Relaxed point defects in KAgP2O6 (P21/c)

Each is one defect in a periodic cell, named by the atoms that it adds and removes. Nearby atoms may have rearranged, and its site needn't be the most stable one. Unless it was free, the lattice is the bulk crystal's, which may come from another functional.

One O vacancy (Ag12K12O71P24), relaxed in HSE06:
119
Lattice="6.675 0 -7.5561 0 13.242 0 11.7178 0 7.626" pbc="T T T"
O 6.869 4.696 -6.842
O 7.675 10.9 -6.527
Ag 8.508 6.252 -6.027
K 5.352 8.857 -5.866
K 7.752 2.239 -5.37
O 7.94 8.265 -4.998
P 7.613 11.531 -5.049
O 8.221 12.88 -5.037
O 5.432 4.35 -4.89
O 6.212 11.307 -4.593
O 9.073 4.655 -4.181
O 8.599 10.574 -4.211
P 8.508 9.011 -3.846
P 4.321 4.256 -3.737
P 10.431 4.322 -3.678
O 4.375 2.685 -3.401
O 10.385 2.744 -3.378
O 3.748 8.46 -3.406
O 9.846 8.673 -3.299
O 12.78 1.985 -3.039
O 6.73 1.911 -2.789
O 10.757 0.394 -2.718
O 7.38 9.03 -2.699
O 4.643 0.393 -2.57
P 11.377 1.737 -2.602
O 4.835 5.013 -2.567
O 13.541 8.877 -2.632
P 5.28 1.731 -2.483
O 11.001 5.025 -2.5
Ag 2.147 0.401 -2.232
Ag 14.368 0.376 -2.18
K 5.125 11.065 -2.078
K 11.173 11.022 -2.014
K 7.417 4.628 -1.793
K 13.57 4.358 -1.669
Ag 4.317 7.036 -1.499
Ag 10.4 7.048 -1.52
O 1.581 11.582 -1.295
Ag 8.379 0.917 -1.227
P 1.24 8.306 -1.205
P 7.331 8.496 -1.189
O 13.765 11.605 -1.187
O 11.33 2.256 -1.089
O 1.856 6.956 -1.087
O 7.953 7.15 -1.085
P 13.48 8.341 -1.121
O 7.745 11.898 -1.087
O 5.119 2.355 -1.017
O 14.096 6.99 -1.015
O 12.073 8.565 -0.688
O 5.926 8.707 -0.745
O 2.652 2.012 -0.433
O 2.22 9.304 -0.423
O 8.314 9.508 -0.431
O 14.951 1.929 -0.346
O 14.459 9.335 -0.332
P 2.135 10.885 -0.104
P 10.112 2.092 -0.007
P 14.373 10.916 -0.02
P 8.274 11.051 0.022
P 16.305 2.297 0.137
P 3.985 2.362 0.114
O 9.902 3.695 0.348
O 3.892 3.942 0.431
O 16.213 3.878 0.437
O 3.472 11.232 0.435
O 15.73 11.27 0.462
O 9.629 11.298 0.575
O 12.299 4.559 0.697
O 6.296 4.684 0.743
O 10.242 6.078 0.995
P 10.879 4.735 1.109
O 16.522 6.221 1.129
O 4.301 6.286 1.094
O 10.74 1.481 1.212
P 4.897 4.927 1.199
P 17.178 4.89 1.225
O 7.154 11 1.165
O 13.288 10.95 1.159
O 16.915 1.621 1.311
O 4.55 1.666 1.298
Ag 14.016 6.105 1.568
Ag 7.905 6.244 1.609
K 4.791 8.937 1.732
K 10.918 8.813 1.77
K 13.273 2.187 2.06
K 7.15 2.324 2.175
Ag 3.977 12.864 2.31
Ag 16.286 12.857 2.285
Ag 10.189 12.823 2.422
O 10.85 4.232 2.633
O 13.5 8.16 2.565
O 7.389 8.281 2.568
O 4.856 4.398 2.711
P 13.251 11.445 2.683
P 7.068 11.532 2.677
O 13.878 12.789 2.815
O 7.682 12.883 2.783
O 11.849 11.218 3.128
O 5.658 11.296 3.086
O 14.674 4.498 3.354
O 8.449 4.595 3.418
O 14.235 10.419 3.425
O 8.041 10.536 3.479
P 14.117 8.84 3.735
P 7.968 8.951 3.763
P 9.826 4.253 3.859
O 9.757 2.681 4.222
O 9.32 8.592 4.26
O 12.164 1.943 4.557
O 10.163 0.352 4.929
O 13.024 8.828 4.907
P 10.766 1.711 5.011
O 10.475 4.982 4.98
K 10.689 10.961 5.583
K 13.045 4.339 5.885
Ag 9.874 6.969 6.063
O 10.715 2.266 6.512
O 11.549 8.531 6.847
